Relaxed surfaces of Sr5Bi2O2 (P4/mmm)

Miller indices refer to the conventional cell with roughly a = 5.1 Å, c = 10.1 Å. A slab's termination, or an adsorbate's site, needn't be the most stable one. Unless it was free, the lattice is the bulk crystal's, which may come from another functional.

A (312) slab (14 Bi, 14 O and 35 Sr atoms), relaxed in r2SCAN+rVV10 with the first 25 atoms held:
63
Lattice="12.311 0 0 3.9836 13.673 0 0 0 26.0157" pbc="T T F"
Sr 5.399 0.476 11.393
Sr 13.546 7.313 11.393
Bi 6.156 3.749 11.483
Sr 12.311 3.749 11.483
Bi 8.147 10.585 11.483
Sr 11.076 0.185 11.573
Sr 6.912 7.021 11.573
O 10.352 2.556 12.216
O 12.188 9.297 12.275
Sr 3.317 4.832 12.918
Sr 11.464 11.668 12.918
Bi 2.082 1.268 13.008
Bi 4.074 8.104 13.008
Sr 10.229 8.104 13.008
Sr 8.994 4.54 13.097
Sr 4.83 11.377 13.097
O 8.271 6.912 13.741
O 10.106 13.653 13.8
Sr 5.399 2.351 14.443
Sr 13.546 9.187 14.443
Bi 12.311 5.623 14.533
Sr 8.147 12.46 14.533
Bi 14.303 12.46 14.533
Sr 11.076 2.059 14.622
Sr 6.912 8.896 14.622
Bi 14.44 8.519 8.241
O 9.684 10.164 8.223
Sr 9.373 12.413 8.259
Sr 12.937 5.368 8.382
Sr 8.232 8.44 8.538
Bi 12.334 1.832 8.582
Sr 14.93 12.055 8.571
Sr 4.32 6.181 9.314
O 4.079 0.478 9.418
O 6.074 7.695 9.453
Sr 3.177 2.66 9.712
Sr 11.473 9.713 9.68
Bi 12.184 13.129 9.863
Sr 9.141 2.734 10.004
Bi 10.235 6.173 10.119
Sr 4.766 9.578 10.068
Sr 6.056 13.124 10.075
O 2.15 5.01 10.43
O 4.041 11.885 10.592
O 4.106 4.324 15.424
O 5.997 11.199 15.586
Sr 2.092 3.085 15.941
Sr 3.381 6.631 15.948
Bi 10.223 10.036 15.897
Sr 11.318 13.475 16.011
Bi 8.274 3.08 16.153
Sr 8.985 6.496 16.336
Sr 4.971 13.549 16.303
O 12.396 2.058 16.598
O 14.384 8.514 16.563
Sr 3.828 10.028 16.701
Bi 4.14 0.704 17.434
Sr 5.528 4.153 17.444
Sr 12.227 7.768 17.477
Sr 7.521 10.841 17.634
Sr 11.086 3.796 17.756
O 10.774 6.045 17.793
Bi 6.018 7.69 17.775

A (102) slab (12 Bi, 12 O and 30 Sr atoms), relaxed in r2SCAN+rVV10:
54
Lattice="10.1251 0 0 0 14.2415 0 0 0 26.0805" pbc="T T F"
Sr 0 3.892 7.999
Sr 0 13.757 8.048
Sr 5.063 3.888 8.215
O 0 1.714 8.814
Bi 2.484 5.464 9.229
Bi 7.641 5.464 9.229
Sr 2.518 9.02 9.187
Sr 7.607 9.02 9.187
O 5.063 1.988 9.49
Sr 2.602 1.87 9.735
Sr 7.523 1.87 9.735
O 0 8.922 9.688
O 5.063 8.913 9.658
Bi 2.5 12.613 9.744
Bi 7.625 12.613 9.744
Sr 0 7.006 11.041
Sr 5.063 6.967 10.998
Sr 5.063 10.72 11.174
Sr 0 10.692 11.276
Sr 5.063 0.098 11.382
Sr 0 0.019 11.793
Sr 2.459 5.121 12.712
Sr 7.666 5.121 12.712
O 5.063 5.362 12.945
Bi 2.531 1.722 13.04
Bi 7.594 1.722 13.04
Bi 2.531 8.843 13.04
Bi 7.594 8.843 13.04
O 5.063 12.343 13.015
O 0 5.342 13.065
O 0 12.323 13.136
Sr 2.603 12.564 13.369
Sr 7.522 12.564 13.369
Sr 5.063 3.424 14.288
Sr 0 3.345 14.698
Sr 5.063 6.993 14.805
Sr 0 6.965 14.907
Sr 5.063 10.679 15.04
Sr 0 10.718 15.082
Sr 2.461 1.574 16.346
Sr 7.665 1.574 16.346
Bi 2.562 5.072 16.337
Bi 7.563 5.072 16.337
O 0 8.772 16.422
O 5.063 8.763 16.393
O 0 1.456 16.59
Sr 2.545 8.665 16.893
Sr 7.58 8.665 16.893
Bi 2.579 12.221 16.851
Bi 7.546 12.221 16.851
O 5.063 1.729 17.266
Sr 0 13.798 17.866
Sr 5.063 3.928 18.032
Sr 5.063 13.793 18.081

A (214) slab (28 Bi, 28 O and 70 Sr atoms), relaxed in r2SCAN+rVV10 with the first 44 atoms held:
126
Lattice="14.2415 0 0 7.0429 21.4656 0 0 0 27.1551" pbc="T T F"
Sr 5.567 6.643 11.701
Sr 16.209 17.376 11.701
Bi 8.92 6.573 11.898
Bi 16.041 6.573 11.898
Bi 12.442 17.306 11.898
Bi 19.563 17.306 11.898
Sr 12.274 6.504 12.096
Sr 8.675 17.237 12.096
Sr 7.367 3.664 12.541
Sr 18.009 14.397 12.541
Sr 3.599 3.595 12.738
O 12.548 8.984 12.673
Sr 14.241 14.328 12.738
O 8.949 19.717 12.673
O 5.292 8.939 12.802
O 15.935 19.672 12.802
Sr 14.074 3.526 12.935
Sr 10.474 14.258 12.935
Sr 9.166 0.686 13.38
Sr 5.567 11.419 13.38
Bi 5.399 0.617 13.578
Bi 12.52 0.617 13.578
Bi 8.92 11.349 13.578
Bi 16.041 11.349 13.578
Sr 1.632 0.547 13.775
Sr 12.274 11.28 13.775
Sr 7.367 8.44 14.22
Sr 18.009 19.173 14.22
O 1.906 3.027 14.353
Sr 3.599 8.371 14.417
O 12.548 13.76 14.353
Sr 14.241 19.104 14.417
O 8.892 2.982 14.482
O 5.292 13.715 14.482
Sr 14.074 8.302 14.615
Sr 10.474 19.034 14.615
Sr 9.166 5.462 15.06
Sr 5.567 16.195 15.06
Bi 5.399 5.392 15.257
Bi 12.52 5.392 15.257
Bi 8.92 16.125 15.257
Bi 16.041 16.125 15.257
Sr 15.873 5.323 15.454
Sr 12.274 16.056 15.454
Sr 7.439 21.373 7.883
Sr 17.24 21.443 7.856
Sr 16.067 8.112 8.058
Sr 6.667 10.616 8.103
Sr 12.529 18.851 8.061
O 16.092 5.834 8.196
O 12.511 16.607 8.223
Bi 5.348 7.701 8.334
Bi 15.988 18.509 8.289
Bi 12.142 7.496 8.715
Bi 8.479 18.374 8.659
O 19.486 21.134 8.709
Sr 8.698 7.952 8.798
Sr 19.209 18.674 8.852
Sr 3.702 4.984 9.128
Sr 14.353 15.665 9.147
Sr 14.321 4.975 9.313
O 8.608 10.22 9.324
Sr 10.777 15.635 9.319
O 16.076 10.072 9.611
O 12.492 20.826 9.603
Sr 10.551 4.691 9.781
Sr 6.931 15.405 9.755
Sr 5.454 1.732 10.034
Bi 8.885 1.844 10.094
Sr 16.023 12.425 10.053
Bi 5.223 12.655 10.075
Bi 1.681 1.766 10.279
Bi 12.375 12.607 10.328
Sr 12.289 1.665 10.466
Sr 8.744 12.36 10.461
Sr 3.799 9.544 10.842
Sr 14.461 20.266 10.834
O 12.534 4.033 10.93
Sr 14.173 9.497 10.907
O 8.914 14.939 10.882
Sr 10.669 20.206 10.96
O 5.291 4.056 11.078
Sr 10.603 9.54 11.138
O 15.939 14.913 11.094
Sr 7.019 20.145 11.44
Sr 10.822 2.554 15.715
Sr 7.238 13.159 16.017
O 16.143 7.786 16.061
O 12.549 18.643 16.077
Sr 7.172 2.492 16.195
Sr 17.91 13.202 16.248
O 19.549 18.666 16.225
Sr 3.38 2.433 16.321
O 8.926 7.76 16.273
Sr 14.042 13.155 16.313
Sr 9.096 10.339 16.694
Sr 19.794 21.034 16.689
Bi 5.466 10.092 16.828
Bi 16.16 20.932 16.876
Bi 12.618 10.043 17.08
Sr 16.059 10.274 17.102
Bi 8.956 20.855 17.061
Sr 12.386 20.967 17.121
Sr 10.91 7.294 17.4
Sr 7.29 18.007 17.374
O 16.007 12.627 17.544
O 5.349 1.873 17.552
Sr 7.063 7.064 17.836
O 9.233 12.479 17.831
Sr 17.761 17.724 17.842
Sr 3.487 7.033 18.008
Sr 14.139 17.715 18.027
Sr 12.873 4.024 18.303
O 12.596 1.565 18.446
Sr 9.143 14.747 18.357
Bi 5.699 15.202 18.44
Bi 9.362 4.325 18.496
Bi 12.492 14.998 18.821
Bi 1.853 4.19 18.866
O 5.329 6.092 18.932
O 15.99 16.865 18.959
Sr 5.312 3.848 19.094
Sr 11.174 12.083 19.052
Sr 16.015 14.587 19.097
Sr 0.601 1.255 19.299
Sr 10.402 1.325 19.272

A (101) slab (12 Bi, 12 O and 30 Sr atoms), relaxed in r2SCAN+rVV10:
54
Lattice="10.1251 0 0 0 11.2219 0 0 0 28.9544" pbc="T T F"
Bi 2.531 10.105 7.983
Sr 2.531 6.582 8.435
Sr 7.594 6.372 8.607
Sr 0.196 1.282 8.948
Sr 4.867 1.282 8.948
O 5.143 6.684 9.057
O 10.044 6.684 9.057
Bi 7.594 3.21 9.658
Bi 2.531 3.402 9.826
Sr 0.164 8.823 10.031
Sr 4.899 8.823 10.031
Sr 5.067 5.193 10.898
Sr 10.12 5.193 10.898
O 5.132 11.108 10.952
O 10.055 11.108 10.952
Sr 2.531 0.221 11.24
Sr 7.594 0.31 11.29
Bi 7.594 7.835 12.138
Bi 2.531 7.801 12.347
Sr 2.531 4.164 13.162
Sr 7.594 4.15 13.158
O 5.067 4.477 13.413
O 10.121 4.477 13.413
Sr 5.075 10.264 13.494
Sr 10.113 10.264 13.494
Bi 2.531 1.039 14.465
Bi 7.594 1.048 14.49
Sr 0 6.654 14.477
Sr 5.063 6.654 14.477
Sr 0.012 3.045 15.461
Sr 5.05 3.045 15.461
O 0.004 8.832 15.541
O 5.058 8.832 15.541
Sr 7.594 9.144 15.793
Sr 2.531 9.158 15.796
Bi 7.594 5.507 16.607
Bi 2.531 5.474 16.816
Sr 2.531 1.776 17.664
Sr 7.594 1.866 17.714
O 0.07 2.201 18.002
O 4.993 2.201 18.002
Sr 0.005 8.115 18.056
Sr 5.058 8.115 18.056
Sr 5.227 4.485 18.923
Sr 9.961 4.485 18.923
Bi 7.594 9.906 19.129
Bi 2.531 10.098 19.296
O 0.081 6.625 19.898
O 4.982 6.625 19.898
Sr 5.258 0.804 20.007
Sr 9.929 0.804 20.007
Sr 2.531 6.936 20.348
Sr 7.594 6.726 20.519
Bi 7.594 3.203 20.971

A (112) slab (8 Bi, 8 O and 20 Sr atoms), relaxed in r2SCAN+rVV10:
36
Lattice="7.1595 0 0 0 12.311 0 0 0 26.9369" pbc="T T F"
O 0 5.919 8.21
Sr 1.824 4.791 8.781
Sr 5.336 4.791 8.781
Bi 0 1.939 8.9
Sr 0 8.011 9.05
Bi 3.58 8.374 9.182
Sr 1.721 11.46 9.454
Sr 5.439 11.46 9.454
O 0 10.152 10.406
O 3.58 4.105 10.544
Sr 1.77 2.785 11.762
Sr 5.389 2.785 11.762
Sr 3.58 6.048 11.986
Bi 3.58 12.219 12.046
Bi 0 6.099 12.085
Sr 1.813 9.275 12.213
Sr 5.346 9.275 12.213
O 0 2.056 13.483
O 3.58 7.993 13.454
Sr 1.766 0.774 14.724
Sr 5.393 0.774 14.724
Bi 3.58 3.95 14.852
Bi 0 10.142 14.891
Sr 0 4.002 14.951
Sr 1.809 7.264 15.175
Sr 5.35 7.264 15.175
O 0 5.944 16.393
O 3.58 12.208 16.53
Sr 1.859 10.9 17.482
Sr 5.3 10.9 17.482
Bi 0 1.675 17.754
Sr 3.58 2.038 17.887
Bi 3.58 8.11 18.036
Sr 1.756 5.258 18.156
Sr 5.403 5.258 18.156
O 3.58 4.13 18.727

A (102) slab (6 Bi, 6 O and 15 Sr atoms), relaxed in r2SCAN+rVV10 with the first 11 atoms held:
27
Lattice="5.0626 0 0 0 14.2415 0 0 0 25.8713" pbc="T T F"
Sr 0 6.875 11.051
Sr 0 10.642 11.26
Sr 0 0.168 11.469
Sr 2.531 5.075 12.831
Bi 2.531 1.722 13.04
Bi 2.531 8.843 13.04
O 0 12.335 12.972
O 0 5.35 13.109
Sr 2.531 12.61 13.249
Sr 0 3.276 14.611
Sr 0 7.043 14.82
Sr 0 13.95 7.847
Sr 0 3.844 7.919
O 0 1.714 9.056
Bi 2.531 5.375 9.222
Sr 2.531 8.888 9.239
Bi 2.531 12.639 9.531
O 0 8.839 9.704
Sr 2.531 2.011 9.761
Sr 0 10.751 15.053
Bi 2.531 5.181 16.342
Sr 2.531 1.781 16.445
O 0 8.834 16.382
O 0 1.582 16.555
Bi 2.531 12.252 16.716
Sr 2.531 8.707 16.922
Sr 0 13.874 17.723

A (001) slab (4 Bi, 4 O and 10 Sr atoms), relaxed in r2SCAN+rVV10 with the first 9 atoms held:
18
Lattice="5.0626 0 0 0 5.0626 0 0 0 33.0225" pbc="T T F"
Sr 2.531 0 12.509
Sr 0 2.531 12.509
O 0 0 12.9
Sr 0 0 15.307
Bi 2.531 2.531 15.307
O 0 0 17.715
Sr 2.531 0 18.105
Sr 0 2.531 18.105
Bi 2.531 2.531 20.315
O 0 0 7.744
Sr 2.531 0 8.083
Sr 0 2.531 8.083
Bi 2.531 2.531 10.235
Sr 2.531 0 22.612
Sr 0 2.531 22.612
O 0 0 23.086
Bi 2.531 2.531 25.117
Sr 0 0 25.437

A (103) slab (16 Bi, 16 O and 40 Sr atoms), relaxed in r2SCAN+rVV10 with the first 28 atoms held:
72
Lattice="10.1251 0 0 0 18.1925 0 0 0 26.5479" pbc="T T F"
O 0 8.414 11.264
O 5.063 8.414 11.264
Sr 0 17.62 11.429
Sr 5.063 17.62 11.429
Bi 2.531 11.853 11.88
Bi 7.594 11.853 11.88
Sr 0 6.086 12.332
Sr 5.063 6.086 12.332
O 0 15.292 12.497
O 5.063 15.292 12.497
Sr 2.531 15.506 12.823
Sr 7.594 15.506 12.823
Bi 2.531 0.643 13.274
Bi 7.594 0.643 13.274
Sr 0 9.74 13.274
Sr 5.063 9.74 13.274
Sr 2.531 3.973 13.725
Sr 7.594 3.973 13.725
O 0 4.188 14.051
O 5.063 4.188 14.051
Sr 0 13.393 14.216
Sr 5.063 13.393 14.216
Bi 2.531 7.627 14.667
Bi 7.594 7.627 14.667
Sr 0 1.86 15.119
Sr 5.063 1.86 15.119
O 0 11.065 15.284
O 5.063 11.065 15.284
Bi 2.488 9.395 7.588
Sr 10.118 17.688 7.845
Sr 2.228 12.704 7.88
Sr 7.65 13.05 8.128
O 5.425 12.547 8.616
O 10.045 12.554 8.555
Sr 0.016 3.709 8.787
Sr 5.043 3.798 8.838
O -0.001 1.392 9.197
Bi 2.503 16.21 9.285
Bi 7.599 16.265 9.321
Sr 4.962 10.465 9.505
Sr 0.063 10.391 9.584
O 5.067 1.677 9.738
Sr 2.69 1.422 10.014
Sr 7.442 1.468 10.025
Bi 7.624 4.942 10.34
Bi 2.494 4.811 10.439
Sr 4.998 14.076 10.353
Sr 0.03 14.029 10.465
Sr 2.546 8.173 10.715
Sr 7.578 8.265 11.105
Sr 2.515 11.214 15.443
Sr 7.609 11.306 15.832
Sr 5.093 5.45 16.083
Bi 7.556 14.668 16.109
Sr 10.06 5.404 16.195
Bi 2.562 14.537 16.208
Sr 2.379 18.012 16.523
Sr 7.752 18.058 16.534
O 0.005 17.802 16.81
Sr 10.025 9.014 17.043
Sr 5.126 9.089 16.964
Bi 2.536 3.215 17.227
Bi 7.566 3.27 17.263
O 5.062 18.088 17.351
Sr 10.106 15.681 17.71
Sr 5.078 15.77 17.761
O 0.362 6.933 17.932
O 4.982 6.926 17.993
Sr 2.587 6.429 18.42
Sr 5.055 1.792 18.703
Sr 7.29 6.776 18.668
Bi 7.551 10.084 18.96

A (211) slab (10 Bi, 10 O and 25 Sr atoms), relaxed in r2SCAN+rVV10 with the first 18 atoms held:
45
Lattice="11.2219 0 0 4.5678 10.3578 0 0 0 25.9544" pbc="T T F"
Sr 9.867 8.021 11.012
Sr 2.497 2.61 11.142
O 4.433 7.943 11.056
Bi 10.08 1.741 11.629
Sr 6.441 0.871 12.117
Sr 3.639 5.818 12.246
O 9.073 5.896 12.203
Sr 11.222 4.949 12.734
Bi 7.895 10.128 12.734
Sr 7.583 4.079 13.221
O 2.149 4.001 13.264
Sr 4.781 9.027 13.351
Bi 12.364 8.157 13.838
Sr 8.725 7.287 14.325
O 6.789 1.955 14.411
Sr 1.355 1.877 14.455
Sr 8.938 1.007 14.942
Bi 5.611 6.186 14.942
Sr 11.162 8.206 7.766
Sr 11.703 2.869 8.117
Bi 7.902 7.866 8.122
O 9.478 3.201 8.228
Sr 4.308 0.698 8.757
Sr 8.074 1.567 8.776
O 2.141 1.423 9.106
Sr 4.871 6.511 9.056
Bi 12.579 5.811 9.488
O 11.25 9.782 9.622
Sr 8.882 4.904 9.705
Sr 5.813 9.784 10.053
Bi 5.683 3.545 10.218
Sr 13.437 8.858 10.726
O 0.074 0.008 15.598
Sr 5.463 0.153 15.612
Bi 9.973 4.213 15.824
Sr 2.349 4.944 15.771
O 9.017 8.483 16.313
Sr 6.508 3.28 16.579
Sr 6.85 9.21 16.651
Sr 14.424 8.319 16.763
O 13.024 6.654 17.151
Bi 3.181 2.019 17.338
Sr 10.885 7.328 17.434
Sr 11.03 1.71 17.734
Bi 7.891 0.355 18.075

A (116) slab (14 Bi, 14 O and 35 Sr atoms), relaxed in r2SCAN+rVV10 with the first 25 atoms held:
63
Lattice="7.1595 0 0 0 23.6988 0 0 0 25.9896" pbc="T T F"
Bi 0 0.988 10.992
Sr 3.58 0.988 10.992
Bi 3.58 12.837 10.992
Sr 1.79 7.037 11.259
Sr 5.37 7.037 11.259
O 0 5.25 11.662
O 3.58 17.18 11.836
Sr 1.79 15.393 12.238
Sr 5.37 15.393 12.238
Bi 0 9.593 12.505
Sr 0 21.442 12.505
Bi 3.58 21.442 12.505
Sr 1.79 3.793 12.772
Sr 5.37 3.793 12.772
O 3.58 2.005 13.174
O 0 13.936 13.349
Sr 1.79 12.149 13.751
Sr 5.37 12.149 13.751
Bi 3.58 6.349 14.018
Bi 0 18.198 14.018
Sr 3.58 18.198 14.018
Sr 1.79 0.548 14.285
Sr 5.37 0.548 14.285
O 0 22.46 14.687
O 3.58 10.692 14.861
Sr 3.656 1.618 7.539
Bi 3.581 19.562 7.834
Sr 3.583 7.173 7.982
Bi 0.003 7.534 8.199
Sr 1.643 13.573 8.51
Sr 5.517 13.573 8.51
O 0 11.958 8.806
O 3.588 23.58 8.854
Sr 5.377 21.949 9.25
Sr 1.785 21.962 9.234
Bi 0.001 16.147 9.403
Sr 0.007 4.279 9.482
Bi 3.585 4.235 9.633
Sr 1.706 10.199 9.689
Sr 5.458 10.199 9.689
O 3.582 8.486 9.913
O 0.004 20.494 10.282
Sr 1.823 18.657 10.564
Sr 5.336 18.651 10.567
Sr 5.432 8.88 15.236
Sr 1.645 8.935 15.254
Bi 3.578 14.949 15.375
Bi 0.013 2.991 15.668
Sr 1.828 21.021 15.702
Sr 5.351 20.987 15.655
Sr 7.157 14.673 15.754
O 7.039 7.379 16.197
O 3.576 19.173 16.221
Sr 1.589 5.728 16.508
Sr 5.33 5.528 16.728
Bi 7.153 11.484 16.781
Sr 3.583 11.913 16.919
Sr 1.852 17.477 17.016
Sr 5.288 17.47 17.036
Bi 3.656 23.297 17.085
O 7.153 16.373 17.415
O 3.368 4.766 17.663
Sr 2.779 2.595 17.777
